Relaxed crystal structures

GaSb24As7S48 (Cm), relaxed in r2SCAN+D4:
{"group": "Cm", "cell": {"a": 22.373, "b": 15.195, "c": 16.049, "beta": 133.73}, "sites": [["Ga", "2a", 0, 0, 0], ["Sb", "2a", 0.0044, 0, 0.7484], ["Sb", "2a", 0.4646, 0, 0.2253], ["Sb", "2a", 0.4729, 0, 0.731], ["Sb", "2a", 0.9475, 0, 0.245], ["Sb", "4b", 0.0724, 0.3712, 0.6188], ["Sb", "4b", 0.0879, 0.1222, 0.6018], ["Sb", "4b", 0.2161, 0.3755, 0.096], ["Sb", "4b", 0.2552, 0.1263, 0.1294], ["Sb", "4b", 0.3031, 0.3761, 0.4373], ["Sb", "4b", 0.3065, 0.1248, 0.4482], ["Sb", "4b", 0.3318, 0.3784, 0.9269], ["Sb", "4b", 0.3476, 0.1267, 0.9469], ["Sb", "4b", 0.45, 0.2557, 0.2393], ["Sb", "4b", 0.4907, 0.254, 0.7387], ["As", "2a", 0.2068, 0, 0.5425], ["As", "2a", 0.54, 0, 0.0403], ["As", "2a", 0.7099, 0, 0.5322], ["As", "4b", 0.0271, 0.2223, 0.0495], ["As", "4b", 0.2257, 0.2734, 0.5485], ["S", "2a", 0.1894, 0, 0.7202], ["S", "2a", 0.1966, 0, 0.3887], ["S", "2a", 0.2549, 0, 0.2294], ["S", "2a", 0.3179, 0, 0.0447], ["S", "2a", 0.3991, 0, 0.8868], ["S", "2a", 0.4322, 0, 0.5423], ["S", "2a", 0.6695, 0, 0.7099], ["S", "2a", 0.6891, 0, 0.3721], ["S", "2a", 0.734, 0, 0.2136], ["S", "2a", 0.8155, 0, 0.031], ["S", "2a", 0.8629, 0, 0.8416], ["S", "2a", 0.9219, 0, 0.5373], ["S", "4b", 0.0569, 0.3821, 0.9672], ["S", "4b", 0.0582, 0.1164, 0.9843], ["S", "4b", 0.0895, 0.3669, 0.7903], ["S", "4b", 0.0951, 0.1216, 0.7913], ["S", "4b", 0.1155, 0.115, 0.4676], ["S", "4b", 0.1214, 0.3778, 0.4681], ["S", "4b", 0.1814, 0.25, 0.7114], ["S", "4b", 0.1948, 0.2471, 0.3832], ["S", "4b", 0.2343, 0.2514, 0.2126], ["S", "4b", 0.3162, 0.2538, 0.0375], ["S", "4b", 0.336, 0.3727, 0.6206], ["S", "4b", 0.3597, 0.1251, 0.6426], ["S", "4b", 0.394, 0.2495, 0.8824], ["S", "4b", 0.3971, 0.3793, 0.2873], ["S", "4b", 0.4093, 0.1353, 0.297], ["S", "4b", 0.4274, 0.2556, 0.5377], ["S", "4b", 0.4852, 0.3877, 0.1071], ["S", "4b", 0.4884, 0.1249, 0.1406]]}

Sb3AsS6 (Cm), no spin, relaxed in r2SCAN+D4:
{"group": "Cm", "cell": {"a": 22.218, "b": 15.24, "c": 16.06, "beta": 133.92}, "sites": [["As", "2a", 0, 0, 0], ["Sb", "2a", -0.0199, 0, 0.7141], ["Sb", "2a", 0.4356, 0, 0.1941], ["Sb", "2a", 0.4507, 0, 0.6988], ["Sb", "2a", 0.9241, 0, 0.2161], ["Sb", "4b", 0.0513, 0.3727, 0.5869], ["Sb", "4b", 0.0612, 0.1229, 0.5674], ["Sb", "4b", 0.1939, 0.3757, 0.0659], ["Sb", "4b", 0.225, 0.1259, 0.0921], ["Sb", "4b", 0.2785, 0.3757, 0.4036], ["Sb", "4b", 0.2815, 0.124, 0.4138], ["Sb", "4b", 0.3101, 0.3772, 0.9038], ["Sb", "4b", 0.3195, 0.1254, 0.9124], ["Sb", "4b", 0.4247, 0.2518, 0.2044], ["Sb", "4b", 0.4663, 0.2518, 0.7043], ["As", "2a", 0.1815, 0, 0.5089], ["As", "2a", 0.5143, 0, 0.0055], ["As", "2a", 0.686, 0, 0.5009], ["As", "4b", 0.0001, 0.2257, 0.0152], ["As", "4b", 0.2014, 0.273, 0.5149], ["S", "2a", 0.1632, 0, 0.6844], ["S", "2a", 0.1706, 0, 0.3545], ["S", "2a", 0.2182, 0, 0.1869], ["S", "2a", 0.2887, 0, 0.009], ["S", "2a", 0.371, 0, 0.8529], ["S", "2a", 0.407, 0, 0.5078], ["S", "2a", 0.6521, 0, 0.6807], ["S", "2a", 0.6652, 0, 0.3408], ["S", "2a", 0.7083, 0, 0.1808], ["S", "2a", 0.7906, 0, 0.0025], ["S", "2a", 0.8594, 0, 0.8397], ["S", "2a", 0.8981, 0, 0.5035], ["S", "4b", 0.0303, 0.3831, 0.9317], ["S", "4b", 0.0247, 0.1198, 0.9358], ["S", "4b", 0.0673, 0.3689, 0.7579], ["S", "4b", 0.0717, 0.122, 0.7583], ["S", "4b", 0.0897, 0.1152, 0.4336], ["S", "4b", 0.0965, 0.3788, 0.435], ["S", "4b", 0.1575, 0.2495, 0.6776], ["S", "4b", 0.169, 0.2478, 0.3489], ["S", "4b", 0.2075, 0.2512, 0.178], ["S", "4b", 0.2867, 0.2526, 0.0038], ["S", "4b", 0.3133, 0.3713, 0.5883], ["S", "4b", 0.335, 0.1253, 0.6084], ["S", "4b", 0.3663, 0.2486, 0.8487], ["S", "4b", 0.3721, 0.3779, 0.2553], ["S", "4b", 0.3806, 0.131, 0.2614], ["S", "4b", 0.4038, 0.2542, 0.504], ["S", "4b", 0.4607, 0.3712, 0.0882], ["S", "4b", 0.4612, 0.1248, 0.1075]]}

GaSb24As7S48 (Cm), relaxed in r2SCAN+rVV10:
{"group": "Cm", "cell": {"a": 22.233, "b": 15.197, "c": 15.894, "beta": 133.45}, "sites": [["Ga", "2a", 0, 0, 0], ["Sb", "2a", 0.0075, 0, 0.2608], ["Sb", "2a", 0.0591, 0, 0.7591], ["Sb", "2a", 0.5149, 0, 0.265], ["Sb", "2a", 0.5338, 0, 0.7687], ["Sb", "4b", 0.0117, 0.2579, 0.26], ["Sb", "4b", 0.049, 0.2451, 0.7589], ["Sb", "4b", 0.1536, 0.3739, 0.0525], ["Sb", "4b", 0.1695, 0.1239, 0.0744], ["Sb", "4b", 0.1899, 0.3762, 0.5543], ["Sb", "4b", 0.2007, 0.1274, 0.5626], ["Sb", "4b", 0.2479, 0.373, 0.8754], ["Sb", "4b", 0.2833, 0.124, 0.9036], ["Sb", "4b", 0.4177, 0.3786, 0.3758], ["Sb", "4b", 0.4254, 0.1318, 0.3988], ["As", "2a", 0.2537, 0, 0.4345], ["As", "2a", 0.4617, 0, 0.9612], ["As", "2a", 0.7898, 0, 0.4599], ["As", "4b", 0.2967, 0.2594, 0.4631], ["As", "4b", 0.4731, 0.2772, 0.9507], ["S", "2a", 0.0749, 0, 0.4646], ["S", "2a", 0.137, 0, 0.1598], ["S", "2a", 0.1888, 0, 0.972], ["S", "2a", 0.2694, 0, 0.7873], ["S", "2a", 0.3111, 0, 0.619], ["S", "2a", 0.3324, 0, 0.3037], ["S", "2a", 0.5666, 0, 0.463], ["S", "2a", 0.6029, 0, 0.1146], ["S", "2a", 0.6809, 0, 0.9515], ["S", "2a", 0.749, 0, 0.7753], ["S", "2a", 0.7989, 0, 0.6133], ["S", "2a", 0.8127, 0, 0.2793], ["S", "4b", 0.0118, 0.3747, 0.8571], ["S", "4b", 0.0158, 0.1118, 0.8936], ["S", "4b", 0.0739, 0.2405, 0.4612], ["S", "4b", 0.0939, 0.365, 0.7051], ["S", "4b", 0.1046, 0.1211, 0.71], ["S", "4b", 0.1068, 0.2511, 0.1185], ["S", "4b", 0.1372, 0.3763, 0.3579], ["S", "4b", 0.162, 0.1177, 0.3737], ["S", "4b", 0.186, 0.2456, 0.9638], ["S", "4b", 0.2679, 0.2486, 0.7889], ["S", "4b", 0.3055, 0.2571, 0.6169], ["S", "4b", 0.3176, 0.253, 0.2826], ["S", "4b", 0.3848, 0.3863, 0.5374], ["S", "4b", 0.3917, 0.1537, 0.5385], ["S", "4b", 0.4054, 0.3787, 0.2044], ["S", "4b", 0.4103, 0.1308, 0.2147], ["S", "4b", 0.4427, 0.3831, 0.0183], ["S", "4b", 0.4447, 0.118, 0.0349]]}

ErSb24As7S48 (Cm), relaxed in r2SCAN+rVV10:
{"group": "Cm", "cell": {"a": 22.09, "b": 15.243, "c": 15.848, "beta": 133.68}, "sites": [["Er", "2a", 0, 0, 0], ["Sb", "2a", 0.0855, 0, 0.3552], ["Sb", "2a", 0.1033, 0, 0.8529], ["Sb", "2a", 0.5523, 0, 0.3429], ["Sb", "2a", 0.6033, 0, 0.8519], ["Sb", "4b", 0.0652, 0.2517, 0.3481], ["Sb", "4b", 0.1051, 0.2553, 0.8487], ["Sb", "4b", 0.2072, 0.121, 0.1491], ["Sb", "4b", 0.218, 0.3747, 0.1433], ["Sb", "4b", 0.2491, 0.3726, 0.6543], ["Sb", "4b", 0.2514, 0.1232, 0.643], ["Sb", "4b", 0.3096, 0.1203, 0.9655], ["Sb", "4b", 0.3172, 0.3667, 0.9797], ["Sb", "4b", 0.4732, 0.1248, 0.488], ["Sb", "4b", 0.4783, 0.3737, 0.4648], ["As", "2a", 0.354, 0, 0.5485], ["As", "2a", 0.5251, 0, 0.0486], ["As", "2a", 0.8515, 0, 0.5678], ["As", "4b", 0.0203, 0.2589, 0.0464], ["As", "4b", 0.3302, 0.2749, 0.5416], ["S", "2a", 0.1234, 0, 0.5422], ["S", "2a", 0.1599, 0, 0.2072], ["S", "2a", 0.2416, 0, 0.053], ["S", "2a", 0.3199, 0, 0.8677], ["S", "2a", 0.3627, 0, 0.7033], ["S", "2a", 0.3726, 0, 0.3745], ["S", "2a", 0.6316, 0, 0.556], ["S", "2a", 0.6675, 0, 0.2043], ["S", "2a", 0.7503, 0, 0.0498], ["S", "2a", 0.8327, 0, 0.8933], ["S", "2a", 0.8688, 0, 0.729], ["S", "2a", 0.8767, 0, 0.3706], ["S", "4b", 0.0043, 0.3836, 0.1235], ["S", "4b", 0.0644, 0.1234, 0.9521], ["S", "4b", 0.0754, 0.3768, 0.9474], ["S", "4b", 0.1272, 0.2527, 0.5517], ["S", "4b", 0.1523, 0.1207, 0.7925], ["S", "4b", 0.1588, 0.3729, 0.7964], ["S", "4b", 0.1624, 0.2562, 0.2053], ["S", "4b", 0.1981, 0.1253, 0.445], ["S", "4b", 0.2194, 0.3739, 0.471], ["S", "4b", 0.2451, 0.2462, 0.0472], ["S", "4b", 0.3192, 0.2443, 0.8727], ["S", "4b", 0.3623, 0.2482, 0.7092], ["S", "4b", 0.3735, 0.2498, 0.3765], ["S", "4b", 0.4375, 0.3791, 0.6252], ["S", "4b", 0.4441, 0.117, 0.6253], ["S", "4b", 0.4594, 0.1226, 0.2967], ["S", "4b", 0.4642, 0.3689, 0.2931], ["S", "4b", 0.4977, 0.357, 0.1119]]}

Sb24BAs7S48 (Cm), relaxed in r2SCAN+D4:
{"group": "Cm", "cell": {"a": 22.139, "b": 15.138, "c": 16.009, "beta": 133.6}, "sites": [["Sb", "2a", 0, 0, 0], ["Sb", "2a", 0.0231, 0, 0.5008], ["Sb", "2a", 0.4858, 0, 0.0183], ["Sb", "2a", 0.521, 0, 0.5035], ["Sb", "4b", 0.0179, 0.2501, 0.502], ["Sb", "4b", 0.1186, 0.1263, 0.3915], ["Sb", "4b", 0.1202, 0.3758, 0.3955], ["Sb", "4b", 0.2602, 0.1188, 0.875], ["Sb", "4b", 0.2889, 0.373, 0.8917], ["Sb", "4b", 0.3435, 0.1251, 0.2129], ["Sb", "4b", 0.3435, 0.3751, 0.2108], ["Sb", "4b", 0.3752, 0.1235, 0.7063], ["Sb", "4b", 0.3882, 0.375, 0.7182], ["Sb", "4b", 0.4912, 0.2503, 0.0075], ["B", "2a", 0.0512, 0, 0.7292], ["As", "2a", 0.2487, 0, 0.309], ["As", "2a", 0.5654, 0, 0.8017], ["As", "2a", 0.7509, 0, 0.3089], ["As", "4b", 0.0649, 0.2739, 0.8196], ["As", "4b", 0.2502, 0.2521, 0.3083], ["S", "2a", 0.2207, 0, 0.4847], ["S", "2a", 0.2318, 0, 0.1526], ["S", "2a", 0.2783, 0, 0.9968], ["S", "2a", 0.3568, 0, 0.8075], ["S", "2a", 0.4257, 0, 0.6423], ["S", "2a", 0.4683, 0, 0.3087], ["S", "2a", 0.7236, 0, 0.4904], ["S", "2a", 0.7321, 0, 0.1498], ["S", "2a", 0.7801, 0, 0.9849], ["S", "2a", 0.8537, 0, 0.8147], ["S", "2a", 0.9397, 0, 0.6543], ["S", "2a", 0.9675, 0, 0.3034], ["S", "4b", 0.026, 0.3724, 0.891], ["S", "4b", 0.028, 0.1238, 0.9137], ["S", "4b", 0.09, 0.3786, 0.7377], ["S", "4b", 0.0949, 0.1073, 0.7473], ["S", "4b", 0.1291, 0.125, 0.56], ["S", "4b", 0.1285, 0.3747, 0.5619], ["S", "4b", 0.1575, 0.1258, 0.2389], ["S", "4b", 0.1586, 0.3762, 0.2395], ["S", "4b", 0.2229, 0.2503, 0.4882], ["S", "4b", 0.2309, 0.2502, 0.1495], ["S", "4b", 0.2682, 0.2475, 0.9773], ["S", "4b", 0.3529, 0.2481, 0.8066], ["S", "4b", 0.3895, 0.3744, 0.4008], ["S", "4b", 0.391, 0.1256, 0.4044], ["S", "4b", 0.4318, 0.2511, 0.652], ["S", "4b", 0.4363, 0.1236, 0.0585], ["S", "4b", 0.4434, 0.3682, 0.0637], ["S", "4b", 0.4686, 0.2497, 0.309]]}

BiSb24As7S48 (Cm), relaxed in r2SCAN+D4:
{"group": "Cm", "cell": {"a": 22.296, "b": 15.222, "c": 16.032, "beta": 133.86}, "sites": [["Bi", "2a", 0, 0, 0], ["Sb", "2a", 0.075, 0, 0.3395], ["Sb", "2a", 0.092, 0, 0.8369], ["Sb", "2a", 0.5403, 0, 0.325], ["Sb", "2a", 0.5905, 0, 0.8356], ["Sb", "4b", 0.0535, 0.2518, 0.3315], ["Sb", "4b", 0.0924, 0.2539, 0.8321], ["Sb", "4b", 0.2014, 0.1242, 0.1301], ["Sb", "4b", 0.2056, 0.3751, 0.1245], ["Sb", "4b", 0.2394, 0.3744, 0.6337], ["Sb", "4b", 0.2398, 0.1243, 0.6231], ["Sb", "4b", 0.2971, 0.1218, 0.9438], ["Sb", "4b", 0.3005, 0.3694, 0.9544], ["Sb", "4b", 0.4609, 0.1245, 0.4702], ["Sb", "4b", 0.4675, 0.3737, 0.4457], ["As", "2a", 0.3429, 0, 0.5315], ["As", "2a", 0.5143, 0, 0.0319], ["As", "2a", 0.8361, 0, 0.5417], ["As", "4b", 0.0111, 0.2591, 0.0326], ["As", "4b", 0.3185, 0.2751, 0.5224], ["S", "2a", 0.1127, 0, 0.5242], ["S", "2a", 0.1557, 0, 0.1941], ["S", "2a", 0.2311, 0, 0.0351], ["S", "2a", 0.3071, 0, 0.8485], ["S", "2a", 0.3509, 0, 0.6832], ["S", "2a", 0.3608, 0, 0.3562], ["S", "2a", 0.6218, 0, 0.5365], ["S", "2a", 0.6559, 0, 0.185], ["S", "2a", 0.7369, 0, 0.0291], ["S", "2a", 0.8094, 0, 0.8636], ["S", "2a", 0.8544, 0, 0.7006], ["S", "2a", 0.8667, 0, 0.352], ["S", "4b", 0.058, 0.1251, 0.9372], ["S", "4b", 0.064, 0.3769, 0.93], ["S", "4b", 0.1172, 0.2529, 0.534], ["S", "4b", 0.1405, 0.1212, 0.7766], ["S", "4b", 0.1443, 0.3709, 0.7786], ["S", "4b", 0.153, 0.2569, 0.1864], ["S", "4b", 0.1858, 0.1251, 0.4268], ["S", "4b", 0.2074, 0.3725, 0.4507], ["S", "4b", 0.2321, 0.2458, 0.0293], ["S", "4b", 0.3068, 0.2461, 0.8529], ["S", "4b", 0.3506, 0.248, 0.6883], ["S", "4b", 0.3631, 0.2499, 0.3592], ["S", "4b", 0.4238, 0.3798, 0.6037], ["S", "4b", 0.4324, 0.1169, 0.6056], ["S", "4b", 0.4489, 0.1223, 0.2806], ["S", "4b", 0.4533, 0.3686, 0.2764], ["S", "4b", 0.4895, 0.353, 0.1026], ["S", "4b", 0.4939, 0.1165, 0.1058]]}

Sb24BAs7S48 (Cm), relaxed in r2SCAN:
{"group": "Cm", "cell": {"a": 22.464, "b": 15.17, "c": 16.35, "beta": 133.14}, "sites": [["Sb", "2a", 0, 0, 0], ["Sb", "2a", 0.0207, 0, 0.5022], ["Sb", "2a", 0.484, 0, 0.0195], ["Sb", "2a", 0.5193, 0, 0.5041], ["Sb", "4b", 0.0138, 0.2504, 0.5011], ["Sb", "4b", 0.1208, 0.1263, 0.402], ["Sb", "4b", 0.1227, 0.3759, 0.4053], ["Sb", "4b", 0.2557, 0.1183, 0.8783], ["Sb", "4b", 0.2919, 0.3727, 0.9012], ["Sb", "4b", 0.3454, 0.1252, 0.2218], ["Sb", "4b", 0.3457, 0.375, 0.2202], ["Sb", "4b", 0.3774, 0.1233, 0.7149], ["Sb", "4b", 0.3924, 0.3752, 0.729], ["Sb", "4b", 0.4879, 0.2479, 0.0101], ["B", "2a", 0.0531, 0, 0.7366], ["As", "2a", 0.2466, 0, 0.3111], ["As", "2a", 0.5623, 0, 0.8017], ["As", "2a", 0.7489, 0, 0.3112], ["As", "4b", 0.0639, 0.2764, 0.8227], ["As", "4b", 0.2484, 0.2514, 0.3103], ["S", "2a", 0.2205, 0, 0.491], ["S", "2a", 0.2347, 0, 0.162], ["S", "2a", 0.2768, 0, 0], ["S", "2a", 0.3592, 0, 0.8135], ["S", "2a", 0.4255, 0, 0.6487], ["S", "2a", 0.4677, 0, 0.3142], ["S", "2a", 0.7237, 0, 0.4969], ["S", "2a", 0.7356, 0, 0.16], ["S", "2a", 0.7827, 0, 0.9913], ["S", "2a", 0.8565, 0, 0.8235], ["S", "2a", 0.9442, 0, 0.6656], ["S", "2a", 0.9675, 0, 0.3109], ["S", "4b", 0.0248, 0.3728, 0.8924], ["S", "4b", 0.0281, 0.1232, 0.9189], ["S", "4b", 0.0885, 0.3793, 0.7415], ["S", "4b", 0.0956, 0.1074, 0.7534], ["S", "4b", 0.1251, 0.125, 0.5606], ["S", "4b", 0.1247, 0.375, 0.562], ["S", "4b", 0.1579, 0.1259, 0.244], ["S", "4b", 0.1594, 0.3762, 0.2452], ["S", "4b", 0.2228, 0.2503, 0.4953], ["S", "4b", 0.2339, 0.2503, 0.1588], ["S", "4b", 0.2668, 0.2472, 0.9805], ["S", "4b", 0.3553, 0.2481, 0.8128], ["S", "4b", 0.3901, 0.3743, 0.4049], ["S", "4b", 0.3909, 0.1258, 0.4076], ["S", "4b", 0.4341, 0.1225, 0.0578], ["S", "4b", 0.4338, 0.2519, 0.6619], ["S", "4b", 0.4422, 0.3656, 0.0659], ["S", "4b", 0.468, 0.2494, 0.3147]]}

BiSb24As7S48 (Cm), relaxed in r2SCAN:
{"group": "Cm", "cell": {"a": 22.54, "b": 15.15, "c": 16.409, "beta": 133.34}, "sites": [["Bi", "2a", 0, 0, 0], ["Sb", "2a", 0.0702, 0, 0.3378], ["Sb", "2a", 0.089, 0, 0.8346], ["Sb", "2a", 0.5681, 0, 0.3401], ["Sb", "2a", 0.5878, 0, 0.8358], ["Sb", "4b", 0.0606, 0.2494, 0.3334], ["Sb", "4b", 0.0915, 0.2533, 0.8284], ["Sb", "4b", 0.197, 0.124, 0.1186], ["Sb", "4b", 0.1999, 0.3742, 0.1137], ["Sb", "4b", 0.2363, 0.1249, 0.6166], ["Sb", "4b", 0.2356, 0.3737, 0.6181], ["Sb", "4b", 0.2924, 0.1226, 0.9341], ["Sb", "4b", 0.2932, 0.3705, 0.9395], ["Sb", "4b", 0.4612, 0.1252, 0.4363], ["Sb", "4b", 0.4615, 0.3748, 0.4355], ["As", "2a", 0.3362, 0, 0.5308], ["As", "2a", 0.5126, 0, 0.0308], ["As", "2a", 0.8336, 0, 0.5325], ["As", "4b", 0.0093, 0.2589, 0.0299], ["As", "4b", 0.3357, 0.2512, 0.5304], ["S", "2a", 0.1133, 0, 0.5217], ["S", "2a", 0.153, 0, 0.1842], ["S", "2a", 0.2259, 0, 0.0256], ["S", "2a", 0.304, 0, 0.8431], ["S", "2a", 0.3483, 0, 0.6796], ["S", "2a", 0.3608, 0, 0.3464], ["S", "2a", 0.6153, 0, 0.5275], ["S", "2a", 0.6512, 0, 0.1752], ["S", "2a", 0.7304, 0, 0.0176], ["S", "2a", 0.805, 0, 0.8525], ["S", "2a", 0.8495, 0, 0.6844], ["S", "2a", 0.8613, 0, 0.3447], ["S", "4b", 0.0562, 0.1244, 0.9329], ["S", "4b", 0.0615, 0.3772, 0.9252], ["S", "4b", 0.115, 0.2504, 0.5257], ["S", "4b", 0.1391, 0.1212, 0.7753], ["S", "4b", 0.1404, 0.3713, 0.7737], ["S", "4b", 0.1489, 0.2566, 0.1755], ["S", "4b", 0.1898, 0.124, 0.4302], ["S", "4b", 0.1934, 0.3766, 0.4355], ["S", "4b", 0.2272, 0.2464, 0.0203], ["S", "4b", 0.303, 0.2462, 0.8448], ["S", "4b", 0.3471, 0.249, 0.6791], ["S", "4b", 0.3603, 0.2501, 0.346], ["S", "4b", 0.424, 0.3741, 0.5965], ["S", "4b", 0.4254, 0.1255, 0.5974], ["S", "4b", 0.4568, 0.1244, 0.2787], ["S", "4b", 0.4573, 0.3738, 0.2778], ["S", "4b", 0.4869, 0.3534, 0.0967], ["S", "4b", 0.4917, 0.1171, 0.1022]]}

ScSb24As7S48 (Cm), relaxed in r2SCAN+D4:
{"group": "Cm", "cell": {"a": 21.884, "b": 15.21, "c": 15.944, "beta": 133.01}, "sites": [["Sc", "2a", 0, 0, 0], ["Sb", "2a", 0.0556, 0, 0.3219], ["Sb", "2a", 0.0825, 0, 0.8247], ["Sb", "2a", 0.548, 0, 0.3195], ["Sb", "2a", 0.5909, 0, 0.8309], ["Sb", "4b", 0.0513, 0.2412, 0.3164], ["Sb", "4b", 0.0928, 0.2556, 0.8207], ["Sb", "4b", 0.19, 0.1212, 0.1161], ["Sb", "4b", 0.2035, 0.3738, 0.1141], ["Sb", "4b", 0.23, 0.1233, 0.6092], ["Sb", "4b", 0.2374, 0.3712, 0.6177], ["Sb", "4b", 0.2943, 0.1209, 0.9353], ["Sb", "4b", 0.3057, 0.3682, 0.948], ["Sb", "4b", 0.4578, 0.3705, 0.4496], ["Sb", "4b", 0.4604, 0.1233, 0.4356], ["As", "2a", 0.3343, 0, 0.5199], ["As", "2a", 0.5116, 0, 0.0215], ["As", "2a", 0.7966, 0, 0.4959], ["As", "4b", 0.0052, 0.2591, 0.0178], ["As", "4b", 0.3362, 0.2425, 0.5195], ["S", "2a", 0.1046, 0, 0.5144], ["S", "2a", 0.1484, 0, 0.1853], ["S", "2a", 0.222, 0, 0.0175], ["S", "2a", 0.304, 0, 0.8383], ["S", "2a", 0.3418, 0, 0.6705], ["S", "2a", 0.3572, 0, 0.3445], ["S", "2a", 0.611, 0, 0.5204], ["S", "2a", 0.6522, 0, 0.1765], ["S", "2a", 0.7359, 0, 0.021], ["S", "2a", 0.8292, 0, 0.8683], ["S", "2a", 0.8497, 0, 0.6757], ["S", "2a", 0.8611, 0, 0.3487], ["S", "4b", 0.0446, 0.1171, 0.9264], ["S", "4b", 0.0612, 0.3779, 0.9238], ["S", "4b", 0.112, 0.2567, 0.5166], ["S", "4b", 0.1369, 0.1214, 0.7663], ["S", "4b", 0.1449, 0.3744, 0.769], ["S", "4b", 0.1465, 0.2555, 0.1741], ["S", "4b", 0.1795, 0.1231, 0.4155], ["S", "4b", 0.2016, 0.3827, 0.4327], ["S", "4b", 0.2305, 0.2461, 0.0194], ["S", "4b", 0.3055, 0.2446, 0.8427], ["S", "4b", 0.3452, 0.2447, 0.6726], ["S", "4b", 0.355, 0.2463, 0.3388], ["S", "4b", 0.4285, 0.1168, 0.5973], ["S", "4b", 0.4285, 0.3517, 0.5906], ["S", "4b", 0.4449, 0.1223, 0.263], ["S", "4b", 0.4486, 0.3712, 0.2681], ["S", "4b", 0.4839, 0.3578, 0.0858], ["S", "4b", 0.4877, 0.1176, 0.0932]]}

LuSb24As7S48 (Cm), relaxed in r2SCAN+D4:
{"group": "Cm", "cell": {"a": 22.105, "b": 15.238, "c": 15.915, "beta": 133.55}, "sites": [["Lu", "2a", 0, 0, 0], ["Sb", "2a", 0.0846, 0, 0.3521], ["Sb", "2a", 0.1005, 0, 0.8492], ["Sb", "2a", 0.5502, 0, 0.3387], ["Sb", "2a", 0.6013, 0, 0.8486], ["Sb", "4b", 0.0624, 0.2523, 0.3439], ["Sb", "4b", 0.1032, 0.2559, 0.8447], ["Sb", "4b", 0.2035, 0.1211, 0.1428], ["Sb", "4b", 0.2149, 0.3747, 0.1373], ["Sb", "4b", 0.2467, 0.373, 0.6487], ["Sb", "4b", 0.2484, 0.1233, 0.637], ["Sb", "4b", 0.3062, 0.1202, 0.9593], ["Sb", "4b", 0.3155, 0.3666, 0.9744], ["Sb", "4b", 0.47, 0.1247, 0.4834], ["Sb", "4b", 0.475, 0.3735, 0.4584], ["As", "2a", 0.3521, 0, 0.5449], ["As", "2a", 0.5226, 0, 0.0442], ["As", "2a", 0.8487, 0, 0.5627], ["As", "4b", 0.0177, 0.259, 0.0417], ["As", "4b", 0.3281, 0.2754, 0.5374], ["S", "2a", 0.1207, 0, 0.5368], ["S", "2a", 0.157, 0, 0.2023], ["S", "2a", 0.2382, 0, 0.0474], ["S", "2a", 0.3167, 0, 0.8623], ["S", "2a", 0.3598, 0, 0.6978], ["S", "2a", 0.37, 0, 0.3703], ["S", "2a", 0.6295, 0, 0.5505], ["S", "2a", 0.6644, 0, 0.1981], ["S", "2a", 0.7474, 0, 0.0449], ["S", "2a", 0.8326, 0, 0.8903], ["S", "2a", 0.8657, 0, 0.7225], ["S", "2a", 0.8741, 0, 0.365], ["S", "4b", 0.0014, 0.3836, 0.1181], ["S", "4b", 0.0608, 0.1221, 0.9481], ["S", "4b", 0.0731, 0.3768, 0.943], ["S", "4b", 0.1248, 0.2528, 0.5464], ["S", "4b", 0.1495, 0.1206, 0.7886], ["S", "4b", 0.1569, 0.3732, 0.7931], ["S", "4b", 0.1591, 0.2562, 0.199], ["S", "4b", 0.196, 0.1251, 0.4408], ["S", "4b", 0.2175, 0.3737, 0.4669], ["S", "4b", 0.2419, 0.2459, 0.0421], ["S", "4b", 0.3164, 0.2442, 0.8675], ["S", "4b", 0.3593, 0.248, 0.7032], ["S", "4b", 0.3707, 0.2495, 0.3719], ["S", "4b", 0.4347, 0.3794, 0.6199], ["S", "4b", 0.4419, 0.1168, 0.6206], ["S", "4b", 0.4577, 0.1223, 0.293], ["S", "4b", 0.462, 0.3683, 0.2887], ["S", "4b", 0.4947, 0.3572, 0.1063]]}

YSb24As7S48 (Cm), relaxed in r2SCAN+D4:
{"group": "Cm", "cell": {"a": 22.108, "b": 15.154, "c": 15.936, "beta": 133.52}, "sites": [["Y", "2a", 0, 0, 0], ["Sb", "2a", 0.0797, 0, 0.3531], ["Sb", "2a", 0.1013, 0, 0.8499], ["Sb", "2a", 0.5757, 0, 0.3564], ["Sb", "2a", 0.6022, 0, 0.8525], ["Sb", "4b", 0.0727, 0.2498, 0.351], ["Sb", "4b", 0.1046, 0.2549, 0.8462], ["Sb", "4b", 0.2069, 0.1207, 0.1451], ["Sb", "4b", 0.2163, 0.3737, 0.1401], ["Sb", "4b", 0.2486, 0.3721, 0.6455], ["Sb", "4b", 0.2513, 0.1238, 0.6432], ["Sb", "4b", 0.3086, 0.1209, 0.963], ["Sb", "4b", 0.3138, 0.3675, 0.9725], ["Sb", "4b", 0.4761, 0.1252, 0.4648], ["Sb", "4b", 0.4759, 0.3746, 0.4617], ["As", "2a", 0.3479, 0, 0.5483], ["As", "2a", 0.5248, 0, 0.0489], ["As", "2a", 0.8477, 0, 0.5576], ["As", "4b", 0.02, 0.2589, 0.0459], ["As", "4b", 0.3464, 0.2524, 0.55], ["S", "2a", 0.1249, 0, 0.5438], ["S", "2a", 0.1615, 0, 0.206], ["S", "2a", 0.2395, 0, 0.0484], ["S", "2a", 0.32, 0, 0.8671], ["S", "2a", 0.3635, 0, 0.7053], ["S", "2a", 0.374, 0, 0.3709], ["S", "2a", 0.6275, 0, 0.5525], ["S", "2a", 0.6662, 0, 0.2016], ["S", "2a", 0.7474, 0, 0.0442], ["S", "2a", 0.8299, 0, 0.8858], ["S", "2a", 0.8663, 0, 0.7172], ["S", "2a", 0.8736, 0, 0.3688], ["S", "4b", 0.0039, 0.3832, 0.1231], ["S", "4b", 0.0643, 0.1239, 0.9501], ["S", "4b", 0.0745, 0.377, 0.9456], ["S", "4b", 0.1269, 0.2502, 0.5488], ["S", "4b", 0.1522, 0.1207, 0.7916], ["S", "4b", 0.1565, 0.3734, 0.7928], ["S", "4b", 0.1616, 0.2559, 0.202], ["S", "4b", 0.2029, 0.1242, 0.4499], ["S", "4b", 0.2085, 0.3764, 0.459], ["S", "4b", 0.2439, 0.247, 0.0435], ["S", "4b", 0.3181, 0.2441, 0.8695], ["S", "4b", 0.363, 0.2484, 0.7072], ["S", "4b", 0.3726, 0.2499, 0.3691], ["S", "4b", 0.4384, 0.374, 0.621], ["S", "4b", 0.4391, 0.1249, 0.6199], ["S", "4b", 0.4665, 0.124, 0.2963], ["S", "4b", 0.4669, 0.3733, 0.2944], ["S", "4b", 0.4969, 0.3563, 0.1109]]}
